Relaxed crystal structures

KPbVO4 (Pnma), relaxed in r2SCAN:
{"group": "Pnma", "cell": {"a": 7.734, "b": 5.768, "c": 10.105}, "sites": [["K", "4c", 0.6842, 0.25, 0.4048], ["Pb", "4c", 0.0112, 0.25, 0.718], ["V", "4c", 0.2504, 0.25, 0.4223], ["O", "4c", 0.0389, 0.25, 0.3857], ["O", "4c", 0.2764, 0.25, 0.5937], ["O", "8d", 0.3466, 0.0066, 0.3583]]}

Ba3Pb3V4O16 (R-3m), relaxed in r2SCAN:
{"group": "R-3m", "cell": {"a": 5.744, "c": 41.526}, "sites": [["Pb", "3a", 0, 0, 0], ["Ba", "3b", 0, 0, 0.5], ["Pb", "6c", 0, 0, 0.1023], ["Ba", "6c", 0, 0, 0.3981], ["V", "6c", 0, 0, 0.2027], ["V", "6c", 0, 0, 0.2966], ["O", "6c", 0, 0, 0.1614], ["O", "6c", 0, 0, 0.3369], ["O", "18h", 0.1611, 0.8389, 0.217], ["O", "18h", 0.8361, 0.1639, 0.2831]]}

KPbVO4 (P-3m1), relaxed in r2SCAN:
{"group": "P-3m1", "cell": {"a": 5.909, "c": 7.538}, "sites": [["Pb", "1a", 0, 0, 0], ["Pb", "1b", 0, 0, 0.5], ["K", "2d", "1/3", "2/3", 0.8479], ["V", "2d", "1/3", "2/3", 0.3052], ["O", "2d", "1/3", "2/3", 0.5239], ["O", "6i", 0.174, 0.826, 0.2266]]}

CsPbVO4 (Pnma), relaxed in r2SCAN:
{"group": "Pnma", "cell": {"a": 8.241, "b": 5.824, "c": 10.777}, "sites": [["Cs", "4c", 0.6409, 0.25, 0.425], ["Pb", "4c", 0.0698, 0.25, 0.7034], ["V", "4c", 0.2061, 0.25, 0.3964], ["O", "4c", 0.0045, 0.25, 0.385], ["O", "4c", 0.2631, 0.25, 0.5535], ["O", "8d", 0.2839, 0.0078, 0.3269]]}

PbVWO6 (P4mm), relaxed in r2SCAN:
{"group": "P4mm", "cell": {"a": 3.77, "c": 8.772}, "sites": [["Pb", "1a", 0, 0, 0], ["V", "1b", 0.5, 0.5, 0.7626], ["W", "1b", 0.5, 0.5, 0.3297], ["O", "2c", 0.5, 0, 0.8322], ["O", "1b", 0.5, 0.5, 0.5778], ["O", "2c", 0.5, 0, 0.352], ["O", "1b", 0.5, 0.5, 0.1272]]}

Ba3Pb3V4O16 (R3), relaxed in r2SCAN:
{"group": "R3", "cell": {"a": 5.76, "c": 41.955}, "sites": [["Pb", "3a", 0, 0, 0.009], ["Ba", "3a", 0, 0, 0.5035], ["Pb", "3a", 0, 0, 0.1097], ["Pb", "3a", 0, 0, 0.9057], ["Ba", "3a", 0, 0, 0.4005], ["Ba", "3a", 0, 0, 0.6038], ["V", "3a", 0, 0, 0.206], ["V", "3a", 0, 0, 0.7995], ["V", "3a", 0, 0, 0.298], ["V", "3a", 0, 0, 0.7037], ["O", "3a", 0, 0, 0.1649], ["O", "3a", 0, 0, 0.8394], ["O", "3a", 0, 0, 0.3385], ["O", "3a", 0, 0, 0.6642], ["O", "9b", 0.2073, 0.8889, 0.2194], ["O", "9b", 0.7762, 0.095, 0.786], ["O", "9b", 0.8283, 0.1516, 0.2838], ["O", "9b", 0.1712, 0.8438, 0.7172]]}

Ba3Pb3V4O16 (P1), relaxed in r2SCAN:
{"group": "P1", "cell": {"a": 5.876, "b": 5.821, "c": 14.283, "alpha": 90.64, "beta": 78.92, "gamma": 122.25}, "sites": [["Pb", "1a", 0.982, 0.991, 0.027], ["Ba", "1a", 1.0876, 0.5568, 0.5173], ["Pb", "1a", 0.8388, 0.926, 0.3317], ["Pb", "1a", 0.2258, 0.1837, 0.7176], ["Ba", "1a", 0.2524, 0.6452, 0.21], ["Ba", "1a", 0.8405, 0.4581, 0.824], ["V", "1a", 0.6639, 0.8392, 0.6258], ["V", "1a", 0.4659, 0.2516, 0.4078], ["V", "1a", 0.47, 0.7615, 0.9061], ["V", "1a", 0.6464, 0.3516, 0.1244], ["O", "1a", 0.7045, 0.8814, 0.504], ["O", "1a", 0.3621, 0.1897, 0.5284], ["O", "1a", 0.4625, 0.7563, 0.0265], ["O", "1a", 0.7787, 0.4654, 1.0062], ["O", "1a", 0.7991, 0.665, 0.6587], ["O", "1a", 0.8308, 0.153, 0.6678], ["O", "1a", 0.3162, 0.6447, 0.675], ["O", "1a", 0.2841, 0.3668, 0.3655], ["O", "1a", 0.4006, 0.9524, 0.3627], ["O", "1a", 0.8146, 0.5008, 0.374], ["O", "1a", 0.3344, 0.9353, 0.8732], ["O", "1a", 0.3101, 0.4412, 0.8686], ["O", "1a", 0.8172, 0.9345, 0.8528], ["O", "1a", 0.7904, 0.1864, 0.1611], ["O", "1a", 0.7522, 0.6486, 0.1786], ["O", "1a", 0.2941, 0.1455, 0.1536]]}

Ba3Pb3V4O16 (P1), relaxed in r2SCAN:
{"group": "P1", "cell": {"a": 5.852, "b": 5.719, "c": 14.387, "alpha": 89.8, "beta": 77.54, "gamma": 119.93}, "sites": [["Pb", "1a", 0.995, 0.991, 0.029], ["Pb", "1a", 0.0277, 0.6101, 0.5246], ["Pb", "1a", 0.7295, 0.8898, 0.3309], ["Ba", "1a", 0.1968, 0.1676, 0.7109], ["Ba", "1a", 0.1817, 0.628, 0.212], ["Ba", "1a", 0.7802, 0.4528, 0.8258], ["V", "1a", 0.593, 0.862, 0.6187], ["V", "1a", 0.4197, 0.2585, 0.4086], ["V", "1a", 0.3929, 0.7618, 0.9064], ["V", "1a", 0.5898, 0.3425, 0.1232], ["O", "1a", 0.6455, 0.8719, 0.4983], ["O", "1a", 0.2676, 0.1362, 0.5269], ["O", "1a", 0.2909, 0.7627, 0.0274], ["O", "1a", 0.6879, 0.4641, 0.0053], ["O", "1a", 0.7241, 0.6822, 0.66], ["O", "1a", 0.7359, 0.1807, 0.6532], ["O", "1a", 0.2448, 0.6851, 0.6656], ["O", "1a", 0.3077, 0.4596, 0.369], ["O", "1a", 0.3463, 0.9773, 0.3509], ["O", "1a", 0.7667, 0.4678, 0.3857], ["O", "1a", 0.269, 0.93, 0.8544], ["O", "1a", 0.2677, 0.4433, 0.8727], ["O", "1a", 0.7408, 0.9391, 0.8645], ["O", "1a", 0.7229, 0.151, 0.1498], ["O", "1a", 0.7198, 0.6346, 0.1784], ["O", "1a", 0.2407, 0.1656, 0.1603]]}

NaPbVO4 (P-1), relaxed in r2SCAN:
{"group": "P-1", "cell": {"a": 5.641, "b": 5.889, "c": 14.392, "alpha": 92.96, "beta": 88.81, "gamma": 121.13}, "sites": [["Na", "1a", 0, 0, 0], ["Na", "1b", 0, 0, 0.5], ["Na", "2i", 0.6824, 0.2987, 0.0881], ["Pb", "2i", 0.0493, -0.0277, 0.2255], ["Pb", "2i", 0.3245, 0.6493, 0.4052], ["V", "2i", 0.3509, 0.6365, 0.1377], ["V", "2i", 0.6836, 0.2952, 0.3526], ["O", "2i", 0.3657, 0.7426, 0.2522], ["O", "2i", 0.5671, 0.3193, 0.2485], ["O", "2i", 0.2559, 0.8184, 0.0766], ["O", "2i", 0.1032, 0.3005, 0.1247], ["O", "2i", 0.667, 0.7028, 0.1007], ["O", "2i", 0.4077, 0.0973, 0.4217], ["O", "2i", 0.91, 0.1801, 0.3502], ["O", "2i", 0.8761, 0.6031, 0.4107]]}

KPbVO4 (P-1), relaxed in r2SCAN:
{"group": "P-1", "cell": {"a": 5.907, "b": 6.129, "c": 15.327, "alpha": 91.92, "beta": 89.98, "gamma": 121.46}, "sites": [["K", "1a", 0, 0, 0], ["K", "1b", 0, 0, 0.5], ["K", "2i", 0.6987, 0.3298, 0.0946], ["Pb", "2i", 0.0819, 0.007, 0.2324], ["Pb", "2i", 0.3225, 0.6585, 0.404], ["V", "2i", 0.3611, 0.6597, 0.1545], ["V", "2i", 0.7025, 0.2923, 0.3542], ["O", "2i", 0.3187, 0.7268, 0.2609], ["O", "2i", 0.5797, 0.3316, 0.2611], ["O", "2i", 0.2349, 0.797, 0.0914], ["O", "2i", 0.1858, 0.3329, 0.1323], ["O", "2i", 0.6874, 0.7872, 0.1312], ["O", "2i", 0.4413, 0.0869, 0.418], ["O", "2i", 0.9114, 0.1774, 0.3401], ["O", "2i", 0.8983, 0.5815, 0.4124]]}
